Relaxed structures: P63/mmc ZrNi3(10-10) on Fm-3m GeTe(100)

4 cells of ZrNi3(10-10) on 5 of GeTe(100), with [0001] along [011]; the film is strained by +0.1% and −1.4% in the plane and +0.8% along its normal. The learned potential PET-MAD placed the film on the substrate, for up to three pairs of terminations. DFT then relaxed up to 6 Å on each side of the interface, with the rest of the substrate held and the rest of the film rigid, and the same atoms of each slab alone.

The interface (40 Ge, 72 Ni, 40 Te and 24 Zr atoms), relaxed in r2SCAN+rVV10:
176
Lattice="4.2036 0 0 0 21.0178 0 0 0 50.4" pbc="T T F"
Te 0.001 4.084 7.421
Te 0.001 8.287 7.421
Te 0.001 12.491 7.421
Te 0.001 16.695 7.421
Te 0.001 20.898 7.421
Ge 2.103 2.268 7.593
Ge 2.103 6.472 7.593
Ge 2.103 10.676 7.593
Ge 2.103 14.879 7.593
Ge 2.103 19.083 7.593
Ge 4.2 0.091 10.256
Ge 4.2 4.295 10.256
Ge 4.2 8.499 10.256
Ge 4.2 12.702 10.256
Ge 4.2 16.906 10.256
Te 2.103 2.001 10.375
Te 2.103 6.205 10.375
Te 2.103 10.408 10.375
Te 2.103 14.612 10.375
Te 2.103 18.815 10.375
Te 0 0 13.398
Ge 2.102 2.102 13.398
Te 0 4.204 13.398
Ge 2.102 6.305 13.398
Te 0 8.407 13.398
Ge 2.102 10.509 13.398
Te 0 12.611 13.398
Ge 2.102 14.713 13.398
Te 0 16.814 13.398
Ge 2.102 18.916 13.398
Ge 0 0 16.37
Te 2.102 2.102 16.37
Ge 0 4.204 16.37
Te 2.102 6.305 16.37
Ge 0 8.407 16.37
Te 2.102 10.509 16.37
Ge 0 12.611 16.37
Te 2.102 14.713 16.37
Ge 0 16.814 16.37
Te 2.102 18.916 16.37
Te 0 0 19.343
Ge 2.102 2.102 19.343
Te 0 4.204 19.343
Ge 2.102 6.305 19.343
Te 0 8.407 19.343
Ge 2.102 10.509 19.343
Te 0 12.611 19.343
Ge 2.102 14.713 19.343
Te 0 16.814 19.343
Ge 2.102 18.916 19.343
Ge 0 0 22.315
Te 2.102 2.102 22.315
Ge 0 4.204 22.315
Te 2.102 6.305 22.315
Ge 0 8.407 22.315
Te 2.102 10.509 22.315
Ge 0 12.611 22.315
Te 2.102 14.713 22.315
Ge 0 16.814 22.315
Te 2.102 18.916 22.315
Ge 2.062 2.263 25.145
Ge 2.074 6.465 25.09
Ge 2.082 10.698 25.091
Ge 2.076 14.927 25.107
Te 0.001 4.182 25.199
Te 0.018 8.379 25.216
Te 0.017 12.607 25.234
Te 0.005 16.826 25.192
Ge 2.055 19.108 25.171
Te 4.193 -0.002 25.26
Te 1.844 2.32 28.195
Te 1.853 18.722 28.224
Te 3.365 6.311 28.359
Te 3.44 14.613 28.383
Te 3.381 10.238 28.461
Ge 1.661 8.304 29.063
Ge 1.573 11.956 29.409
Ge 1.722 4.67 29.623
Ge 1.775 16.28 29.622
Ge 1.854 0.045 29.74
Zr 3.907 2.553 30.577
Zr 3.937 18.586 30.555
Ni 3.916 5.249 30.765
Ni 3.941 15.918 30.802
Zr 3.907 7.97 30.893
Ni 3.973 10.675 30.882
Zr 3.903 13.284 30.924
Ni 3.952 0.06 31.005
Ni 1.814 6.459 31.615
Ni 1.845 9.397 31.564
Ni 1.841 11.819 31.714
Ni 1.823 14.754 31.716
Ni 1.833 17.174 31.727
Ni 1.831 1.296 31.783
Ni 1.82 4.001 31.751
Ni 1.839 19.86 31.786
Ni 3.922 4.082 33.008
Ni 3.919 6.517 33.016
Ni 3.924 9.393 33.046
Ni 3.929 17.112 33.006
Ni 3.932 1.33 33.087
Ni 3.925 11.818 33.093
Ni 3.926 14.68 33.068
Ni 3.937 19.849 33.092
Ni 1.822 5.327 33.792
Zr 1.823 7.958 33.828
Ni 1.826 10.584 33.788
Ni 1.829 15.887 33.835
Ni 1.831 0.083 33.875
Zr 1.825 2.7 33.947
Zr 1.823 13.252 33.896
Zr 1.829 18.485 33.944
Zr 3.931 0.086 35.444
Zr 3.928 5.338 35.413
Zr 3.927 10.59 35.432
Zr 3.93 15.867 35.431
Ni 3.927 7.966 35.523
Ni 3.927 13.225 35.544
Ni 3.929 2.717 35.56
Ni 3.93 18.481 35.56
Ni 1.828 1.497 36.249
Ni 1.827 3.934 36.248
Ni 1.828 6.752 36.249
Ni 1.827 9.188 36.248
Ni 1.828 12.006 36.249
Ni 1.827 14.443 36.248
Ni 1.828 17.261 36.249
Ni 1.827 19.697 36.248
Ni 3.929 1.497 37.663
Ni 3.929 3.934 37.664
Ni 3.929 6.752 37.663
Ni 3.929 9.188 37.664
Ni 3.929 12.006 37.663
Ni 3.929 14.443 37.664
Ni 3.929 17.261 37.663
Ni 3.929 19.697 37.664
Ni 1.828 2.716 38.373
Ni 1.828 7.971 38.373
Ni 1.828 13.225 38.373
Ni 1.828 18.48 38.373
Zr 1.828 0.088 38.459
Zr 1.828 5.343 38.459
Zr 1.828 10.597 38.459
Zr 1.828 15.852 38.459
Zr 3.93 2.717 40.041
Zr 3.93 7.971 40.041
Zr 3.93 13.226 40.041
Zr 3.93 18.48 40.041
Ni 3.93 0.089 40.081
Ni 3.93 5.344 40.081
Ni 3.93 10.598 40.081
Ni 3.93 15.853 40.081
Ni 1.83 1.336 40.791
Ni 1.83 4.098 40.792
Ni 1.83 6.59 40.791
Ni 1.83 9.353 40.792
Ni 1.83 11.845 40.791
Ni 1.83 14.607 40.792
Ni 1.83 17.099 40.791
Ni 1.83 19.862 40.792
Ni 3.931 1.29 42.253
Ni 3.93 4.144 42.253
Ni 3.931 6.544 42.253
Ni 3.93 9.398 42.253
Ni 3.931 11.799 42.253
Ni 3.93 14.653 42.253
Ni 3.931 17.053 42.253
Ni 3.93 19.907 42.253
Ni 1.827 0.089 42.823
Ni 1.827 5.343 42.823
Ni 1.827 10.598 42.823
Ni 1.827 15.852 42.823
Zr 1.83 2.717 42.986
Zr 1.83 7.971 42.986
Zr 1.83 13.226 42.986
Zr 1.83 18.48 42.986

The strained slab of P63/mmc ZrNi3(10-10) alone (72 Ni and 24 Zr atoms), relaxed in r2SCAN+rVV10:
96
Lattice="4.2036 0 0 0 21.0178 0 0 0 25.6" pbc="T T F"
Zr 3.942 2.715 6.764
Zr 3.941 7.97 6.764
Zr 3.941 13.224 6.764
Zr 3.942 18.479 6.764
Ni 3.942 0.088 6.959
Ni 3.941 5.342 6.959
Ni 3.941 10.597 6.959
Ni 3.941 15.851 6.959
Ni 1.84 1.29 7.501
Ni 1.839 4.141 7.501
Ni 1.839 6.544 7.501
Ni 1.839 9.396 7.501
Ni 1.839 11.799 7.501
Ni 1.839 14.65 7.501
Ni 1.839 17.053 7.501
Ni 1.84 19.904 7.501
Ni 3.941 1.337 8.974
Ni 3.941 4.094 8.974
Ni 3.941 6.591 8.973
Ni 3.941 9.348 8.974
Ni 3.941 11.845 8.974
Ni 3.941 14.603 8.974
Ni 3.941 17.1 8.974
Ni 3.941 19.857 8.974
Ni 1.839 0.088 9.67
Zr 1.839 2.715 9.714
Ni 1.839 5.342 9.67
Zr 1.839 7.97 9.714
Ni 1.839 10.597 9.67
Zr 1.839 13.224 9.714
Ni 1.839 15.851 9.67
Zr 1.839 18.479 9.714
Zr 3.941 0.088 11.291
Zr 3.941 5.342 11.291
Zr 3.941 10.597 11.291
Zr 3.941 15.851 11.291
Ni 3.941 2.715 11.386
Ni 3.941 7.97 11.386
Ni 3.941 13.224 11.386
Ni 3.941 18.479 11.386
Ni 1.839 1.497 12.094
Ni 1.839 3.933 12.093
Ni 1.839 6.751 12.094
Ni 1.839 9.188 12.093
Ni 1.839 12.005 12.094
Ni 1.839 14.442 12.093
Ni 1.839 17.26 12.094
Ni 1.839 19.697 12.093
Ni 3.941 1.497 13.508
Ni 3.941 3.933 13.509
Ni 3.941 6.751 13.508
Ni 3.941 9.188 13.509
Ni 3.941 12.006 13.508
Ni 3.941 14.442 13.509
Ni 3.941 17.26 13.508
Ni 3.941 19.697 13.509
Ni 1.839 2.716 14.218
Ni 1.839 7.97 14.218
Ni 1.839 13.225 14.218
Ni 1.839 18.479 14.218
Zr 1.839 0.088 14.304
Zr 1.839 5.342 14.304
Zr 1.839 10.597 14.304
Zr 1.839 15.851 14.304
Ni 3.941 0.089 15.926
Zr 3.942 2.716 15.886
Ni 3.941 5.343 15.926
Zr 3.942 7.971 15.886
Ni 3.941 10.598 15.926
Zr 3.942 13.225 15.886
Ni 3.941 15.852 15.926
Zr 3.942 18.48 15.886
Ni 1.841 1.335 16.636
Ni 1.841 4.098 16.637
Ni 1.841 6.59 16.636
Ni 1.841 9.352 16.637
Ni 1.841 11.844 16.636
Ni 1.841 14.607 16.637
Ni 1.841 17.099 16.636
Ni 1.841 19.861 16.637
Ni 3.942 1.289 18.098
Ni 3.942 4.144 18.098
Ni 3.942 6.543 18.098
Ni 3.942 9.398 18.098
Ni 3.942 11.798 18.098
Ni 3.942 14.652 18.098
Ni 3.942 17.052 18.098
Ni 3.942 19.907 18.098
Ni 1.839 0.088 18.667
Ni 1.839 5.343 18.667
Ni 1.839 10.597 18.667
Ni 1.839 15.851 18.667
Zr 1.842 2.716 18.831
Zr 1.842 7.971 18.831
Zr 1.842 13.225 18.831
Zr 1.842 18.48 18.831

The interface (40 Ge, 72 Ni, 40 Te and 24 Zr atoms), relaxed in r2SCAN+rVV10:
176
Lattice="4.2036 0 0 0 21.0178 0 0 0 50.4" pbc="T T F"
Te 0.001 4.084 7.505
Te 0.001 8.287 7.505
Te 0.001 12.491 7.505
Te 0.001 16.695 7.505
Te 0.001 20.898 7.505
Ge 2.103 2.268 7.677
Ge 2.103 6.472 7.677
Ge 2.103 10.676 7.677
Ge 2.103 14.879 7.677
Ge 2.103 19.083 7.677
Ge 4.2 0.091 10.339
Ge 4.2 4.295 10.339
Ge 4.2 8.499 10.339
Ge 4.2 12.702 10.339
Ge 4.2 16.906 10.339
Te 2.103 2.001 10.459
Te 2.103 6.205 10.459
Te 2.103 10.408 10.459
Te 2.103 14.612 10.459
Te 2.103 18.815 10.459
Te 0 0 13.482
Ge 2.102 2.102 13.482
Te 0 4.204 13.482
Ge 2.102 6.305 13.482
Te 0 8.407 13.482
Ge 2.102 10.509 13.482
Te 0 12.611 13.482
Ge 2.102 14.713 13.482
Te 0 16.814 13.482
Ge 2.102 18.916 13.482
Ge 0 0 16.454
Te 2.102 2.102 16.454
Ge 0 4.204 16.454
Te 2.102 6.305 16.454
Ge 0 8.407 16.454
Te 2.102 10.509 16.454
Ge 0 12.611 16.454
Te 2.102 14.713 16.454
Ge 0 16.814 16.454
Te 2.102 18.916 16.454
Te 0 0 19.426
Ge 2.102 2.102 19.426
Te 0 4.204 19.426
Ge 2.102 6.305 19.426
Te 0 8.407 19.426
Ge 2.102 10.509 19.426
Te 0 12.611 19.426
Ge 2.102 14.713 19.426
Te 0 16.814 19.426
Ge 2.102 18.916 19.426
Ge 0 0 22.399
Te 2.102 2.102 22.399
Ge 0 4.204 22.399
Te 2.102 6.305 22.399
Ge 0 8.407 22.399
Te 2.102 10.509 22.399
Ge 0 12.611 22.399
Te 2.102 14.713 22.399
Ge 0 16.814 22.399
Te 2.102 18.916 22.399
Te 0.019 0 25.233
Ge 1.884 2.106 25.192
Te 0.021 4.19 25.234
Ge 1.877 6.34 25.212
Ge 1.862 10.525 25.217
Ge 1.861 14.712 25.216
Ge 1.873 18.894 25.21
Te 0.005 8.393 25.331
Te 0.003 12.606 25.347
Te 0.004 16.817 25.329
Te 2.264 6.066 28.228
Te 2.263 19.143 28.233
Ge 0.195 4.319 28.63
Te 1.73 10.303 28.59
Te 1.73 14.906 28.589
Ge 0.194 20.891 28.63
Te 2.531 2.094 29.235
Ge 3.348 8.196 29.314
Ge 3.486 12.604 29.296
Ge 3.35 17.01 29.312
Ni 0.946 6.093 30.483
Ni 0.945 19.117 30.483
Ni 1.011 8.656 30.585
Ni 1.011 16.552 30.586
Ni 0.806 0.816 30.731
Ni 0.806 3.377 30.731
Ni 0.992 11.381 30.722
Ni 0.993 13.827 30.722
Zr 2.943 4.802 31.448
Zr 2.942 20.408 31.448
Ni 3.065 7.384 31.482
Ni 3.066 17.825 31.48
Ni 2.931 2.096 31.614
Zr 3.085 10.033 31.551
Ni 3.094 12.604 31.581
Zr 3.086 15.175 31.551
Zr 0.951 7.358 32.99
Zr 0.951 17.851 32.99
Zr 0.859 2.096 33.109
Ni 0.88 4.718 33.122
Zr 0.97 12.604 33.097
Ni 0.88 20.49 33.121
Ni 0.969 9.979 33.177
Ni 0.969 15.23 33.177
Ni 2.985 0.655 33.837
Ni 2.986 3.536 33.837
Ni 3.019 5.957 33.816
Ni 3.019 19.252 33.816
Ni 3.051 8.759 33.854
Ni 3.063 11.189 33.88
Ni 3.063 14.02 33.88
Ni 3.051 16.45 33.854
Ni 0.908 0.672 35.276
Ni 0.909 3.518 35.277
Ni 0.918 5.945 35.252
Ni 0.931 8.746 35.274
Ni 0.934 11.185 35.302
Ni 0.934 14.024 35.302
Ni 0.931 16.463 35.274
Ni 0.918 19.263 35.252
Ni 3.024 4.723 35.98
Ni 3.024 9.977 35.98
Ni 3.024 15.232 35.98
Ni 3.024 20.486 35.98
Zr 3.024 2.095 36.088
Zr 3.024 7.35 36.088
Zr 3.024 12.604 36.088
Zr 3.024 17.859 36.088
Zr 0.922 4.723 37.613
Zr 0.922 9.977 37.613
Zr 0.922 15.231 37.613
Zr 0.922 20.486 37.613
Ni 0.922 2.095 37.722
Ni 0.922 7.35 37.722
Ni 0.922 12.604 37.722
Ni 0.922 17.859 37.722
Ni 3.024 0.875 38.43
Ni 3.024 3.317 38.429
Ni 3.024 6.129 38.43
Ni 3.024 8.572 38.429
Ni 3.024 11.384 38.43
Ni 3.024 13.826 38.429
Ni 3.024 16.638 38.43
Ni 3.024 19.081 38.429
Ni 0.922 0.883 39.84
Ni 0.922 3.307 39.841
Ni 0.922 6.138 39.84
Ni 0.922 8.562 39.841
Ni 0.922 11.392 39.84
Ni 0.922 13.816 39.841
Ni 0.922 16.647 39.84
Ni 0.922 19.071 39.841
Ni 3.024 2.096 40.544
Ni 3.024 7.35 40.544
Ni 3.024 12.605 40.544
Ni 3.024 17.859 40.544
Zr 3.024 4.723 40.693
Zr 3.024 9.977 40.693
Zr 3.024 15.232 40.693
Zr 3.024 20.486 40.693
Zr 0.924 2.096 42.179
Zr 0.924 7.35 42.179
Zr 0.924 12.605 42.179
Zr 0.924 17.859 42.179
Ni 0.921 4.723 42.302
Ni 0.921 9.977 42.302
Ni 0.921 15.232 42.302
Ni 0.921 20.486 42.302
Ni 3.025 0.693 42.91
Ni 3.024 3.496 42.909
Ni 3.025 5.947 42.91
Ni 3.024 8.751 42.909
Ni 3.025 11.201 42.91
Ni 3.024 14.005 42.909
Ni 3.025 16.456 42.91
Ni 3.024 19.259 42.909

The strained slab of P63/mmc ZrNi3(10-10) alone (72 Ni and 24 Zr atoms), relaxed in r2SCAN+rVV10:
96
Lattice="4.2036 0 0 0 21.0178 0 0 0 25.6" pbc="T T F"
Ni 0.942 0.862 6.702
Ni 0.942 3.327 6.702
Ni 0.942 6.117 6.702
Ni 0.942 8.582 6.702
Ni 0.942 11.371 6.702
Ni 0.942 13.836 6.702
Ni 0.942 16.625 6.702
Ni 0.942 19.091 6.702
Ni 3.044 2.095 7.234
Ni 3.044 7.349 7.234
Ni 3.044 12.604 7.234
Ni 3.044 17.858 7.234
Zr 3.044 4.722 7.494
Zr 3.044 9.976 7.494
Zr 3.044 15.231 7.494
Zr 3.044 20.485 7.494
Zr 0.942 2.095 8.922
Zr 0.942 7.349 8.922
Zr 0.942 12.604 8.922
Zr 0.942 17.858 8.922
Ni 0.942 4.722 9.096
Ni 0.942 9.976 9.096
Ni 0.942 15.231 9.096
Ni 0.942 20.485 9.096
Ni 3.044 0.684 9.818
Ni 3.044 3.505 9.818
Ni 3.044 5.939 9.818
Ni 3.044 8.759 9.818
Ni 3.044 11.194 9.818
Ni 3.044 14.014 9.818
Ni 3.044 16.448 9.818
Ni 3.044 19.268 9.818
Ni 0.942 0.689 11.213
Ni 0.942 3.5 11.213
Ni 0.942 5.944 11.213
Ni 0.942 8.755 11.213
Ni 0.942 11.198 11.213
Ni 0.942 14.009 11.213
Ni 0.942 16.453 11.213
Ni 0.942 19.264 11.213
Ni 3.044 4.722 11.928
Ni 3.044 9.976 11.928
Ni 3.044 15.231 11.928
Ni 3.044 20.485 11.928
Zr 3.044 2.095 12.037
Zr 3.044 7.349 12.037
Zr 3.044 12.604 12.037
Zr 3.044 17.858 12.037
Zr 0.942 4.722 13.562
Zr 0.942 9.976 13.562
Zr 0.942 15.231 13.562
Zr 0.942 20.485 13.562
Ni 0.942 2.095 13.671
Ni 0.942 7.349 13.671
Ni 0.942 12.604 13.671
Ni 0.942 17.858 13.671
Ni 3.044 0.874 14.379
Ni 3.043 3.317 14.378
Ni 3.044 6.129 14.379
Ni 3.043 8.571 14.378
Ni 3.044 11.383 14.379
Ni 3.043 13.826 14.378
Ni 3.044 16.638 14.379
Ni 3.043 19.08 14.378
Ni 0.942 0.883 15.789
Ni 0.942 3.307 15.789
Ni 0.942 6.137 15.789
Ni 0.942 8.561 15.789
Ni 0.942 11.392 15.789
Ni 0.942 13.816 15.789
Ni 0.942 16.646 15.789
Ni 0.942 19.07 15.789
Ni 3.044 2.095 16.493
Ni 3.044 7.349 16.493
Ni 3.044 12.604 16.493
Ni 3.044 17.858 16.493
Zr 3.043 4.722 16.642
Zr 3.043 9.976 16.642
Zr 3.043 15.231 16.642
Zr 3.043 20.485 16.642
Zr 0.943 2.095 18.128
Zr 0.943 7.35 18.128
Zr 0.943 12.604 18.128
Zr 0.943 17.858 18.128
Ni 0.941 4.722 18.251
Ni 0.941 9.976 18.251
Ni 0.941 15.231 18.251
Ni 0.941 20.485 18.251
Ni 3.045 0.692 18.859
Ni 3.043 3.495 18.858
Ni 3.045 5.946 18.859
Ni 3.043 8.75 18.858
Ni 3.045 11.201 18.859
Ni 3.043 14.004 18.858
Ni 3.045 16.455 18.859
Ni 3.043 19.259 18.858
